Relaxed point defects in CdO2NaLi (P3m1)

Each is one defect in a periodic cell, named by the atoms that it adds and removes. Nearby atoms may have rearranged, and its site needn't be the most stable one. Unless it was free, the lattice is the bulk crystal's, which may come from another functional.

O in place of one Cd atom (Cd17Li18Na18O37, charge -3, atomic moments summing to 0.9 μB), relaxed in r2SCAN:
90
Lattice="10.0834 0 0 5.0417 8.7325 0 0 0 12.6129" pbc="T T T"
Cd 10.057 5.782 0.012
Cd 4.974 3.023 0.121
Cd 11.472 2.517 0.433
O 11.711 4.706 1.147
O 13.254 7.648 1.129
O 6.787 7.78 1.134
O 6.703 1.94 1.181
O 8.35 4.804 1.227
O 3.43 1.871 1.291
O 5.012 4.861 1.448
O 10.038 7.699 1.38
Na 8.623 0.91 2.004
Na 5.003 6.98 2.158
Na 5.134 0.935 2.38
O 10.431 2.074 2.386
Na 3.234 3.816 2.406
Na 6.747 3.834 2.39
Na 8.313 6.722 2.361
Na 11.761 6.668 2.359
Na 10.029 4.135 2.539
Na 1.976 0.71 2.552
Li 10.168 1.924 4.174
Li 5.05 4.889 4.29
Li 10.092 7.721 4.396
Li 13.456 7.767 4.439
Li 3.412 1.931 4.526
Li 6.792 1.908 4.477
Li 11.789 4.836 4.616
Li 8.384 4.859 4.592
Li 6.729 7.696 4.575
O 5.091 0.944 4.746
O 5.053 6.787 4.722
O 8.419 6.776 4.75
O 11.78 6.777 4.741
O 8.43 0.95 4.827
O 3.403 3.878 4.788
O 6.723 3.889 4.772
O 1.803 0.901 4.91
O 10.085 3.967 4.927
Cd 0.018 0.028 6.338
Cd 5.07 2.946 6.342
Cd 11.767 8.683 6.339
Cd 1.676 2.842 6.393
Cd 8.491 2.859 6.361
Cd 3.437 5.806 6.37
Cd 6.696 5.786 6.417
Cd 10.102 5.826 6.443
Cd 8.453 8.698 6.388
O 6.735 1.924 7.509
O 6.722 7.74 7.545
O 13.475 7.734 7.515
O 3.411 1.928 7.571
O 8.403 4.829 7.614
O 11.814 4.829 7.56
O 10.124 1.9 7.659
O 5.062 4.861 7.68
O 10.11 7.726 7.666
Na 8.385 0.905 8.699
Na 5.079 0.968 8.733
Na 6.753 3.809 8.735
Na 3.364 3.858 8.749
Na 1.757 0.887 8.839
Na 10.127 3.865 8.769
Na 8.307 6.807 8.835
Na 11.935 6.754 8.877
Na 5.054 6.932 8.923
Li 8.419 4.806 10.748
Li 5.078 4.896 10.734
Li 10.103 7.631 10.697
Li 6.565 1.96 10.825
O 8.104 0.943 10.86
Li 10.111 1.831 10.93
Li 3.399 2.034 10.903
O 5.012 0.878 11.022
O 9.99 3.773 11.035
O 3.509 3.907 11.029
O 6.696 3.885 11.031
Li 11.73 4.568 11.032
O 1.849 1.12 11.097
O 11.631 6.586 11.116
O 8.527 6.659 11.09
O 5.035 6.761 11.21
Li 13.939 8.212 11.784
Li 5.94 8.491 12.115
Cd 8.327 2.937 12.549
Cd 6.711 5.893 12.538
Cd 8.461 8.669 12.522
O 9.632 1.125 12.593
Cd 3.328 5.765 12.562
Cd 11.642 8.666 12.585

Na in place of one O atom (Cd18Li18Na19O35, charge +1), relaxed in r2SCAN:
90
Lattice="10.0834 0 0 5.0417 8.7325 0 0 0 12.6129" pbc="T T T"
Cd 6.711 5.839 0.049
Cd 10.072 5.845 0.041
Cd 13.428 5.794 0.031
Cd 11.747 8.698 0.016
Cd 10.091 0.075 0.083
Cd 11.409 2.628 0.523
O 6.721 2.005 1.06
O 3.361 1.96 1.175
O 5.024 4.806 1.221
O 11.729 4.816 1.266
O 8.389 4.852 1.271
O 6.663 7.804 1.423
O 10.049 7.801 1.352
O 13.5 7.844 1.389
Na 5.142 1.093 2.325
Na 8.104 1.08 2.381
Na 3.346 3.865 2.39
Na 6.7 3.867 2.365
Na 5.004 6.572 2.374
Na 8.381 6.728 2.422
Na 11.779 6.798 2.407
Na 10.034 4.104 2.543
Na 2.571 0.642 2.679
Na 0.136 0.073 3.155
Li 10.085 7.811 4.406
Li 5.041 4.926 4.504
Li 13.357 7.772 4.523
O 8.508 1.018 4.612
Li 6.739 1.959 4.62
Li 3.344 2.052 4.632
Li 10.127 2.111 4.567
Li 8.379 4.913 4.552
Li 11.771 4.925 4.562
O 1.656 0.991 4.711
O 5.009 1.023 4.692
O 5.023 6.896 4.676
Li 6.775 7.684 4.704
O 6.722 3.944 4.788
O 3.367 3.974 4.796
O 10.081 3.978 4.84
O 8.443 6.835 4.787
O 11.733 6.865 4.807
Cd 3.422 0.019 6.373
Cd 10.048 0.054 6.353
Cd 5.041 2.985 6.356
Cd 8.426 2.974 6.39
Cd 11.749 2.983 6.416
Cd 6.723 5.794 6.434
Cd 10.07 5.893 6.411
Cd 13.451 5.851 6.397
Cd 11.703 8.691 6.41
O 6.721 1.946 7.466
O 3.362 1.977 7.505
O 6.715 7.789 7.485
O 10.078 1.971 7.577
O 5.04 4.888 7.625
O 8.4 4.879 7.629
O 11.759 4.9 7.584
O 13.436 7.791 7.565
O 10.072 7.794 7.702
Na 1.706 0.986 8.695
Na 8.378 1 8.729
Na 6.722 3.85 8.74
Na 3.352 3.905 8.738
Na 5.044 6.858 8.735
Na 5.023 1.064 8.758
Na 10.093 3.927 8.753
Na 8.356 6.83 8.758
Na 11.788 6.775 8.814
Li 5.076 4.911 10.746
Li 10.074 7.785 10.744
Li 10.116 1.951 10.78
Li 8.383 4.888 10.765
Li 6.698 7.781 10.815
Li 13.47 7.781 10.827
Li 3.23 2.037 10.916
Li 6.73 1.95 10.884
O 1.673 0.941 11.038
O 8.402 0.957 11.043
O 6.747 3.922 11.045
O 3.441 3.957 11.011
Li 11.77 4.673 10.968
O 5.021 0.977 11.067
O 10.031 3.911 11.051
O 5.056 6.844 11.127
O 8.388 6.829 11.111
O 11.771 6.807 11.165
Cd 4.989 2.964 12.532
Cd 8.49 2.942 12.608
Cd 8.401 8.72 12.601

Na in place of one O atom (Cd18Li18Na19O35, charge +3), relaxed in r2SCAN:
90
Lattice="10.0834 0 0 5.0417 8.7325 0 0 0 12.6129" pbc="T T T"
Cd 5.014 2.944 0.015
Cd 6.676 5.818 0.016
Cd 10.079 5.875 0.047
Cd 11.718 8.704 0.044
Cd 3.342 0.011 0.073
Cd 13.427 5.829 0.053
O 6.811 1.973 1.153
O 8.414 4.752 1.166
O 3.24 1.93 1.341
O 11.714 4.81 1.263
O 5.024 4.852 1.254
O 13.457 7.821 1.267
O 6.664 7.852 1.329
O 9.999 7.808 1.412
Na 1.331 1.153 2.302
Na 5.188 1.178 2.336
Na 8.293 6.563 2.338
Na 6.72 3.876 2.427
Na 11.757 6.796 2.447
Na 8.166 0.887 2.541
Na 3.341 3.902 2.469
Na 10.041 4.124 2.543
Na 5.015 6.787 2.468
Na 3.302 0.039 3.197
Li 10.143 7.729 4.536
O 1.657 0.99 4.573
O 4.934 0.986 4.637
Li 6.626 1.962 4.62
Li 3.285 2.089 4.569
Li 4.99 4.879 4.553
Li 8.337 4.928 4.608
Li 11.763 4.891 4.576
O 8.352 6.891 4.636
Li 6.567 7.749 4.586
Li 13.415 7.744 4.567
Li 10.063 1.954 4.657
O 8.361 0.983 4.808
O 3.322 3.946 4.85
O 6.679 3.917 4.795
O 10.056 3.927 4.81
O 11.762 6.805 4.826
O 4.973 6.799 4.85
Cd 3.335 0.021 6.324
Cd 8.346 2.947 6.37
Cd 4.988 2.966 6.406
Cd 11.727 2.983 6.422
Cd 6.646 5.826 6.407
Cd 10.073 5.829 6.405
Cd 11.76 8.728 6.407
Cd 15.039 8.726 6.422
Cd 13.405 5.846 6.46
O 6.694 7.795 7.542
O 10.038 7.787 7.544
O 3.313 1.944 7.559
O 6.674 1.953 7.563
O 10.045 1.96 7.557
O 8.361 4.884 7.577
O 5.002 4.868 7.662
O 11.713 4.877 7.687
O 13.399 7.785 7.702
Na 1.646 0.987 8.686
Na 5.006 0.985 8.686
Na 8.366 1.034 8.728
Na 3.327 3.879 8.735
Na 6.7 3.888 8.718
Na 10.01 3.881 8.728
Na 5.043 6.815 8.734
Na 8.369 6.826 8.686
Na 11.682 6.833 8.741
Li 3.367 1.912 10.745
Li 5.023 4.858 10.709
Li 11.74 4.906 10.702
Li 13.388 7.749 10.683
Li 6.661 1.922 10.762
Li 10.097 1.936 10.759
Li 8.383 4.919 10.752
Li 6.75 7.763 10.756
Li 10.034 7.792 10.778
O 6.712 3.898 11.038
O 5.015 0.983 11.11
O 8.442 0.988 11.118
O 10.093 3.847 11.123
O 3.353 3.887 11.071
O 5.039 6.798 11.069
O 8.389 6.82 11.109
O 11.729 6.821 11.129
O 1.641 0.998 11.171
Cd 1.793 3.014 12.533
Cd 8.32 2.961 12.471
Cd 5.001 8.583 12.526

Na in place of one O atom (Cd18Li18Na19O35, charge +2, atomic moments summing to 0.5 μB), relaxed in r2SCAN:
90
Lattice="10.0834 0 0 5.0417 8.7325 0 0 0 12.6129" pbc="T T T"
Cd 5.011 2.944 0.038
Cd 6.674 5.826 0.036
Cd 10.076 5.879 0.044
Cd 11.712 8.708 0.04
Cd 3.336 0.014 0.071
Cd 13.43 5.829 0.068
O 6.79 1.972 1.153
O 8.406 4.777 1.159
O 11.718 4.837 1.267
O 5.026 4.857 1.288
O 13.434 7.805 1.267
O 3.272 1.922 1.36
O 6.691 7.845 1.359
O 9.995 7.812 1.418
Na 1.328 1.171 2.303
Na 5.209 1.156 2.354
Na 3.332 3.901 2.443
Na 6.734 3.874 2.409
Na 8.32 6.558 2.352
Na 5.012 6.806 2.445
Na 11.74 6.806 2.435
Na 8.241 0.928 2.488
Na 10.037 4.043 2.489
Na 3.288 0.049 3.166
Li 4.991 4.88 4.511
Li 11.755 4.89 4.544
Li 10.136 7.73 4.527
Li 13.408 7.75 4.542
O 1.664 0.987 4.598
O 4.935 0.978 4.643
Li 6.632 1.958 4.6
Li 10.06 1.953 4.622
Li 3.295 2.087 4.562
Li 8.343 4.924 4.594
O 8.352 6.892 4.641
Li 6.569 7.745 4.568
O 8.357 0.982 4.793
O 3.324 3.947 4.837
O 6.677 3.916 4.788
O 10.055 3.927 4.795
O 4.971 6.798 4.838
O 11.754 6.805 4.821
Cd 3.331 0.019 6.322
Cd 8.349 2.942 6.36
Cd 4.991 2.976 6.4
Cd 11.723 2.977 6.408
Cd 6.639 5.825 6.401
Cd 10.075 5.83 6.395
Cd 13.41 5.84 6.444
Cd 11.754 8.729 6.396
Cd 15.043 8.732 6.409
O 3.316 1.95 7.545
O 6.67 1.957 7.547
O 6.689 7.789 7.537
O 10.039 7.784 7.549
O 10.043 1.96 7.55
O 8.358 4.883 7.554
O 4.999 4.87 7.672
O 11.719 4.873 7.666
O 13.4 7.782 7.673
Na 1.65 0.985 8.691
Na 5.007 0.988 8.693
Na 8.354 1.028 8.728
Na 6.705 3.888 8.732
Na 10.008 3.893 8.729
Na 8.368 6.814 8.693
Na 11.695 6.826 8.746
Na 3.321 3.871 8.755
Na 5.034 6.827 8.754
Li 10.095 1.932 10.748
Li 11.738 4.891 10.746
Li 13.396 7.76 10.738
Li 3.358 1.923 10.78
Li 6.676 1.941 10.813
Li 5.02 4.859 10.754
Li 8.377 4.892 10.809
Li 6.735 7.768 10.782
Li 10.028 7.793 10.779
O 1.668 0.98 11.1
O 5.013 0.981 11.1
O 8.415 0.977 11.067
O 3.339 3.884 11.11
O 6.707 3.896 11.066
O 10.085 3.871 11.07
O 5.033 6.814 11.108
O 8.384 6.818 11.101
O 11.719 6.822 11.118
Cd 8.42 2.902 12.549
Cd 11.788 2.968 12.587
Cd 15.085 8.681 12.582

Na in place of one Cd atom (Cd17Li18Na19O36, charge -1), loosely relaxed in r2SCAN:
90
Lattice="10.0834 0 0 5.0417 8.7325 0 0 0 12.6129" pbc="T T T"
Cd 1.657 2.866 0.092
Cd 5.042 2.911 0.085
Cd 8.432 2.868 0.094
Cd 10.084 5.82 0.058
Cd 3.387 5.855 0.092
Cd 6.699 5.857 0.093
Na 5.046 8.728 0.143
Cd 8.36 8.73 0.094
Cd 11.808 8.729 0.094
O 3.368 1.942 1.33
O 6.717 1.945 1.331
O 5.043 4.84 1.333
O 8.407 4.85 1.28
O 11.76 4.847 1.284
O 10.08 7.752 1.283
O 10.085 1.984 1.379
O 6.767 7.733 1.371
O 13.403 7.732 1.365
Na 1.665 0.949 2.423
Na 5.043 0.94 2.43
Na 8.426 0.947 2.421
Na 3.344 3.892 2.433
Na 6.748 3.898 2.432
Na 5.043 6.817 2.422
Na 11.733 6.772 2.447
Na 10.083 3.918 2.451
Na 8.435 6.769 2.45
Li 3.36 1.938 4.497
Li 6.726 1.937 4.493
Li 10.085 1.947 4.478
Li 11.765 4.85 4.533
Li 5.043 4.854 4.492
Li 8.403 4.85 4.536
Li 6.73 7.756 4.48
Li 10.085 7.76 4.531
Li 13.439 7.757 4.485
O 1.687 0.973 4.796
O 5.048 0.971 4.793
O 8.409 0.974 4.795
O 3.365 3.886 4.793
O 6.729 3.885 4.793
O 10.089 3.891 4.808
O 5.048 6.795 4.796
O 8.416 6.792 4.808
O 11.764 6.791 4.807
Cd 3.357 0 6.384
Cd 6.724 0 6.382
Cd 1.681 2.904 6.383
Cd 5.041 2.91 6.369
Cd 8.402 2.905 6.383
Cd 3.365 5.818 6.383
Cd 6.719 5.82 6.383
Cd 10.083 5.82 6.403
Cd 5.043 8.731 6.367
O 3.365 1.941 7.6
O 6.715 1.94 7.6
O 10.082 1.934 7.602
O 5.04 4.841 7.603
O 8.401 4.846 7.614
O 11.762 4.846 7.614
O 6.718 7.761 7.6
O 10.082 7.761 7.615
O 13.446 7.761 7.599
Na 1.687 0.972 8.769
Na 5.042 0.97 8.772
Na 8.399 0.971 8.768
Na 3.361 3.878 8.772
Na 6.723 3.878 8.772
Na 10.083 3.863 8.787
Na 5.042 6.785 8.768
Na 8.389 6.796 8.785
Na 11.779 6.797 8.785
Li 6.719 1.944 10.849
Li 5.046 4.843 10.849
Li 3.371 1.944 10.853
Li 10.086 1.873 10.894
Li 8.386 4.84 10.887
Li 11.783 4.838 10.882
Li 6.668 7.792 10.892
Li 10.085 7.781 10.882
Li 13.502 7.792 10.899
O 1.729 0.996 11.089
O 5.049 0.983 11.114
O 8.368 0.998 11.089
O 3.377 3.879 11.114
O 6.72 3.877 11.115
O 10.09 3.876 11.11
O 5.049 6.745 11.086
O 8.402 6.801 11.109
O 11.778 6.799 11.108

Li in place of one O atom (Cd18Li19Na18O35, charge +1), relaxed in r2SCAN:
90
Lattice="10.0834 0 0 5.0417 8.7325 0 0 0 12.6129" pbc="T T T"
Cd 5.011 2.971 0.041
Cd 6.655 5.805 0.027
Cd 10.075 5.883 0.047
Cd 11.711 8.717 0.037
Cd 3.338 0.012 0.089
Cd 10.083 0.124 0.128
Cd 13.433 5.824 0.081
Cd 8.683 2.753 0.159
Cd 11.633 2.844 0.159
O 6.798 1.982 1.138
O 8.4 4.781 1.138
O 5.029 4.864 1.348
O 11.723 4.858 1.275
O 13.42 7.795 1.265
O 3.237 1.877 1.461
O 9.995 7.817 1.475
O 6.718 7.934 1.495
Li 1.573 1.024 2.284
Na 5.235 1.18 2.361
Na 3.306 3.893 2.436
Na 6.754 3.868 2.385
Na 8.303 6.541 2.358
Na 5.005 6.84 2.434
Na 11.745 6.805 2.43
Na 8.296 0.915 2.491
Na 10.065 4.02 2.498
Na 3.355 0.02 3.135
O 1.645 1.007 4.335
Li 4.99 4.887 4.447
Li 10.089 1.941 4.479
Li 3.25 2.084 4.471
Li 11.749 4.901 4.544
Li 10.148 7.724 4.482
Li 6.549 7.798 4.456
Li 13.397 7.757 4.547
Li 6.64 1.955 4.609
Li 8.351 4.929 4.612
O 4.94 0.966 4.66
O 8.362 6.904 4.658
O 8.361 0.984 4.797
O 6.674 3.922 4.757
O 10.059 3.931 4.802
O 3.322 3.953 4.823
O 4.97 6.808 4.824
O 11.747 6.811 4.829
Cd 8.366 2.933 6.336
Cd 8.404 8.731 6.319
Cd 9.988 0.014 6.386
Cd 4.973 2.994 6.37
Cd 11.701 2.988 6.385
Cd 6.616 5.845 6.371
Cd 13.417 5.838 6.44
Cd 10.072 5.862 6.417
Cd 11.72 8.724 6.414
O 3.299 1.95 7.492
O 6.655 1.972 7.5
O 10.046 1.96 7.548
O 8.341 4.891 7.502
O 6.682 7.809 7.5
O 11.719 4.877 7.642
O 10.033 7.788 7.633
O 13.397 7.785 7.64
O 4.989 4.88 7.685
Na 1.656 0.987 8.69
Na 4.993 1.036 8.737
Na 8.329 1.031 8.727
Na 6.704 3.893 8.733
Na 9.997 3.911 8.73
Na 8.323 6.799 8.737
Na 3.3 3.857 8.775
Na 11.733 6.81 8.793
Na 5.03 6.858 8.776
Li 10.092 1.931 10.736
Li 4.984 4.88 10.749
Li 6.7 7.791 10.848
Li 10.019 7.8 10.781
Li 13.439 7.803 10.846
Li 3.313 1.955 10.863
Li 6.74 2.018 10.927
Li 8.354 4.794 10.927
Li 11.728 4.825 10.852
O 1.697 0.96 11.042
O 8.382 0.988 11.025
O 10.064 3.89 11.03
O 5.002 0.998 11.148
O 6.626 3.945 11.05
O 8.367 6.819 11.149
O 11.714 6.826 11.142
O 3.327 3.883 11.162
O 5.033 6.837 11.166

Li in place of one O atom (Cd18Li19Na18O35, charge +3), relaxed in r2SCAN:
90
Lattice="10.0834 0 0 5.0417 8.7325 0 0 0 12.6129" pbc="T T T"
Cd 5.015 2.944 0.032
Cd 6.678 5.832 0.031
Cd 3.346 0.012 0.088
Cd 13.418 5.842 0.074
Cd 10.082 5.882 0.078
Cd 11.718 8.709 0.078
O 6.818 1.979 1.181
O 8.417 4.756 1.185
O 11.715 4.824 1.283
O 5.026 4.856 1.265
O 13.445 7.819 1.283
O 3.181 1.896 1.404
O 6.666 7.939 1.395
O 9.987 7.822 1.45
Li 1.661 0.981 2.269
Na 5.202 1.207 2.376
Na 6.723 3.885 2.434
Na 8.284 6.548 2.373
Na 8.288 0.922 2.537
Na 3.326 3.897 2.477
Na 10.07 4.008 2.536
Na 5.012 6.814 2.476
Na 11.743 6.806 2.472
Na 8.439 8.717 3.207
O 1.614 1.013 4.204
Li 3.193 2.088 4.485
Li 6.519 7.832 4.49
Li 6.635 1.949 4.621
Li 10.097 1.933 4.563
Li 4.972 4.891 4.559
Li 8.354 4.927 4.615
Li 11.748 4.898 4.565
Li 10.152 7.719 4.584
Li 13.397 7.754 4.563
O 4.917 0.985 4.677
O 8.337 6.907 4.675
O 8.351 0.978 4.833
O 6.676 3.917 4.78
O 10.056 3.936 4.833
O 3.298 3.946 4.853
O 4.96 6.821 4.853
O 11.759 6.802 4.865
Cd 3.355 0.007 6.328
Cd 8.35 2.943 6.358
Cd 4.976 2.954 6.367
Cd 11.713 3.024 6.432
Cd 10.084 5.822 6.447
Cd 6.651 5.853 6.367
Cd 11.763 8.73 6.444
Cd 15.001 8.72 6.428
Cd 13.391 5.852 6.478
O 3.293 1.94 7.523
O 10.049 1.959 7.544
O 6.688 7.818 7.518
O 6.664 1.96 7.571
O 5.004 4.871 7.627
O 8.354 4.889 7.575
O 10.039 7.787 7.589
O 11.717 4.877 7.749
O 13.398 7.786 7.747
Na 1.641 0.993 8.682
Na 4.981 1.003 8.693
Na 8.367 1.051 8.742
Na 3.357 3.861 8.741
Na 6.692 3.898 8.695
Na 9.996 3.873 8.746
Na 5.062 6.809 8.738
Na 8.345 6.833 8.692
Na 11.687 6.838 8.788
Li 5.02 4.864 10.749
Li 11.738 4.894 10.72
Li 13.399 7.764 10.716
Li 3.348 1.919 10.779
Li 6.657 1.927 10.771
Li 10.098 1.938 10.785
Li 8.38 4.924 10.769
Li 6.737 7.786 10.782
Li 10.031 7.796 10.794
O 6.707 3.902 11.039
O 5.005 0.994 11.137
O 8.443 0.996 11.142
O 10.089 3.849 11.145
O 3.354 3.881 11.105
O 5.049 6.811 11.101
O 8.375 6.83 11.137
O 1.641 1.004 11.181
O 11.724 6.826 11.159
Cd 8.311 2.97 12.482
Cd 1.775 3.001 12.584
Cd 5.01 8.614 12.58

Li in place of one O atom (Cd18Li19Na18O35, charge +2, atomic moments summing to 0.5 μB), relaxed in r2SCAN:
90
Lattice="10.0834 0 0 5.0417 8.7325 0 0 0 12.6129" pbc="T T T"
Cd 10.067 0.009 0.044
Cd 11.749 2.923 0.047
Cd 3.35 0.008 0.091
Cd 5.002 2.951 0.058
Cd 6.665 5.836 0.051
Cd 13.428 5.831 0.085
Cd 10.08 5.888 0.073
Cd 11.709 8.708 0.067
O 6.799 1.977 1.167
O 8.406 4.78 1.168
O 11.719 4.839 1.276
O 5.026 4.862 1.316
O 13.433 7.807 1.27
O 3.219 1.882 1.434
O 6.7 7.931 1.444
O 9.995 7.816 1.467
Li 1.605 1.019 2.267
Na 5.23 1.18 2.381
Na 6.741 3.878 2.417
Na 8.3 6.548 2.377
Na 8.332 0.946 2.484
Na 3.311 3.893 2.462
Na 10.061 3.964 2.485
Na 5.007 6.836 2.459
Na 11.753 6.801 2.459
Na 3.369 0.01 3.169
O 1.639 1.007 4.287
Li 10.096 1.934 4.514
Li 3.233 2.084 4.489
Li 4.984 4.887 4.498
Li 11.742 4.897 4.548
Li 10.149 7.721 4.529
Li 6.538 7.81 4.485
Li 6.642 1.949 4.611
Li 8.357 4.926 4.609
Li 13.396 7.761 4.551
O 4.931 0.972 4.673
O 8.351 6.905 4.67
O 8.36 0.984 4.806
O 6.676 3.919 4.775
O 10.057 3.928 4.808
O 3.313 3.951 4.84
O 4.965 6.812 4.839
O 11.752 6.806 4.848
Cd 3.356 0.002 6.323
Cd 8.36 2.937 6.347
Cd 9.975 0.004 6.405
Cd 4.98 2.978 6.376
Cd 11.705 3.002 6.404
Cd 6.633 5.843 6.376
Cd 10.077 5.845 6.427
Cd 11.738 8.727 6.425
Cd 13.409 5.842 6.454
O 3.296 1.949 7.508
O 6.661 1.964 7.542
O 8.35 4.889 7.543
O 6.68 7.811 7.51
O 10.046 1.96 7.551
O 10.034 7.787 7.613
O 4.997 4.873 7.673
O 11.72 4.877 7.683
O 13.399 7.784 7.681
Na 1.648 0.99 8.687
Na 4.984 1.019 8.708
Na 8.349 1.031 8.733
Na 6.705 3.891 8.724
Na 10.004 3.897 8.734
Na 8.332 6.818 8.71
Na 3.32 3.864 8.765
Na 5.036 6.834 8.765
Na 11.714 6.823 8.78
Li 3.337 1.931 10.821
Li 6.666 1.943 10.827
Li 10.093 1.935 10.754
Li 5.017 4.862 10.769
Li 8.376 4.902 10.827
Li 11.733 4.871 10.796
Li 6.719 7.79 10.817
Li 10.027 7.795 10.778
Li 13.413 7.78 10.797
O 1.664 0.985 11.112
O 4.998 0.989 11.134
O 8.408 0.991 11.081
O 6.7 3.903 11.071
O 10.074 3.874 11.085
O 8.37 6.831 11.136
O 11.717 6.825 11.146
O 3.338 3.875 11.152
O 5.043 6.825 11.151
Cd 8.404 2.915 12.538

Li in place of one Cd atom (Cd17Li19Na18O36, charge -1), loosely relaxed in r2SCAN:
90
Lattice="10.0834 0 0 5.0417 8.7325 0 0 0 12.6129" pbc="T T T"
Cd 3.307 0.01 0.081
Cd 6.773 0.011 0.08
Cd 1.661 2.859 0.081
Cd 5.043 2.912 0.091
Cd 8.421 2.858 0.081
Cd 10.083 5.822 0.08
Cd 3.396 5.86 0.08
Cd 6.685 5.863 0.081
Li 15.121 8.73 0.599
O 3.364 1.942 1.344
O 6.717 1.941 1.346
O 10.083 1.879 1.307
O 5.04 4.846 1.347
O 8.394 4.846 1.296
O 11.769 4.845 1.299
O 6.67 7.792 1.306
O 10.081 7.768 1.3
O 13.491 7.789 1.303
Na 1.68 0.97 2.445
Na 5.042 0.953 2.443
Na 8.404 0.968 2.445
Na 3.345 3.89 2.443
Na 6.739 3.891 2.442
Na 10.083 3.854 2.425
Na 5.04 6.795 2.445
Na 8.38 6.805 2.425
Na 11.787 6.805 2.425
Li 3.363 1.942 4.512
Li 6.72 1.942 4.51
Li 10.083 1.942 4.518
Li 5.042 4.849 4.509
Li 8.414 4.858 4.517
Li 11.751 4.858 4.514
Li 10.083 7.748 4.513
Li 6.724 7.761 4.519
Li 13.443 7.762 4.522
O 1.689 0.977 4.796
O 5.047 0.967 4.806
O 8.405 0.977 4.795
O 3.359 3.89 4.806
O 6.733 3.889 4.804
O 10.088 3.887 4.797
O 5.047 6.793 4.794
O 8.409 6.795 4.797
O 11.767 6.795 4.797
Cd 5.043 2.911 6.385
Cd 8.406 2.911 6.388
Cd 11.756 2.911 6.388
Cd 6.724 5.823 6.388
Cd 10.081 5.819 6.411
Cd 13.442 5.825 6.387
Cd 8.4 8.727 6.388
Cd 11.765 8.728 6.386
Cd 15.123 8.731 6.381
O 3.363 1.942 7.604
O 6.716 1.939 7.605
O 10.08 1.934 7.596
O 5.038 4.844 7.605
O 8.405 4.852 7.626
O 11.758 4.852 7.624
O 6.716 7.761 7.595
O 10.081 7.755 7.624
O 13.443 7.761 7.592
Na 1.685 0.971 8.769
Na 5.04 0.962 8.775
Na 8.398 0.969 8.769
Na 10.084 3.848 8.805
Na 3.353 3.884 8.775
Na 6.727 3.883 8.773
Na 5.038 6.787 8.768
Na 8.374 6.81 8.805
Na 11.792 6.808 8.802
Li 3.384 1.954 10.835
Li 6.702 1.955 10.833
Li 5.043 4.828 10.833
Li 8.386 4.842 10.903
Li 11.78 4.843 10.9
Li 10.083 7.78 10.899
Li 10.084 1.779 10.998
Li 6.583 7.844 11
Li 13.579 7.84 11.002
O 1.756 1.016 11.072
O 5.046 0.986 11.114
O 8.335 1.017 11.072
O 3.376 3.88 11.114
O 6.715 3.878 11.112
O 10.089 3.872 11.138
O 5.047 6.713 11.072
O 8.396 6.804 11.138
O 11.783 6.805 11.136

Cd in place of one O atom (Cd19Li18Na18O35, charge +2), relaxed in r2SCAN:
90
Lattice="10.0834 0 0 5.0417 8.7325 0 0 0 12.6129" pbc="T T T"
Cd 10.082 5.84 0.012
Cd 8.422 8.719 0.011
Cd 11.752 8.724 0.008
Cd 5.043 2.929 0.053
Cd 3.38 5.811 0.054
Cd 6.704 5.81 0.051
O 3.325 1.944 1.229
O 6.77 1.942 1.236
O 8.423 4.814 1.232
O 11.748 4.814 1.232
O 6.703 7.791 1.228
O 13.468 7.799 1.235
O 5.042 4.848 1.297
O 10.088 7.763 1.325
Cd 10.022 1.938 1.849
Na 5.038 1.04 2.383
Na 8.344 6.759 2.381
Na 11.823 6.755 2.381
Na 3.332 3.865 2.463
Na 6.753 3.866 2.464
Na 5.044 6.825 2.462
Na 2.265 0.631 2.69
Na 7.752 0.591 2.732
Na 10.086 4.589 2.708
Li 10.086 7.762 4.449
Li 5.044 4.851 4.529
Li 10.088 1.943 4.571
Li 3.403 2.001 4.644
Li 8.331 4.857 4.65
Li 11.84 4.856 4.649
Li 6.695 7.694 4.647
O 5.054 0.98 4.71
Li 6.686 2.01 4.653
O 8.41 6.793 4.71
O 11.778 6.797 4.706
Li 13.487 7.692 4.655
O 1.706 0.966 4.864
O 8.399 0.968 4.868
O 3.394 3.899 4.851
O 6.703 3.903 4.854
O 10.091 3.906 4.868
O 5.052 6.764 4.851
Cd 10.087 0.02 6.433
Cd 8.423 2.9 6.436
Cd 11.748 2.899 6.433
Cd 10.083 5.831 6.361
Cd 8.413 8.727 6.359
Cd 11.756 8.727 6.359
Cd 5.04 2.952 6.452
Cd 3.399 5.797 6.453
Cd 6.683 5.798 6.454
O 3.364 1.929 7.608
O 6.718 1.93 7.608
O 8.406 4.857 7.61
O 11.757 4.857 7.607
O 6.731 7.76 7.607
O 10.083 7.76 7.552
O 13.434 7.759 7.603
O 10.083 1.938 7.677
O 5.038 4.848 7.728
Na 5.042 0.942 8.694
Na 1.696 0.958 8.736
Na 8.389 0.957 8.734
Na 3.33 3.862 8.745
Na 6.749 3.863 8.744
Na 10.085 3.898 8.736
Na 5.042 6.824 8.743
Na 8.427 6.806 8.693
Na 11.741 6.805 8.695
Li 3.405 1.913 10.735
Li 6.673 1.914 10.724
Li 10.083 1.938 10.741
Li 5.036 4.848 10.698
Li 8.398 4.907 10.724
Li 11.764 4.901 10.736
Li 6.767 7.729 10.73
Li 13.401 7.731 10.73
Li 10.084 7.76 10.755
O 1.666 0.981 11.112
O 5.045 0.96 11.071
O 8.422 0.982 11.108
O 3.367 3.884 11.066
O 6.719 3.888 11.056
O 10.085 3.862 11.112
O 5.046 6.788 11.059
O 8.418 6.8 11.068
O 11.758 6.799 11.071
Cd 1.797 2.976 12.532
Cd 8.274 2.989 12.511
Cd 5.046 8.588 12.521
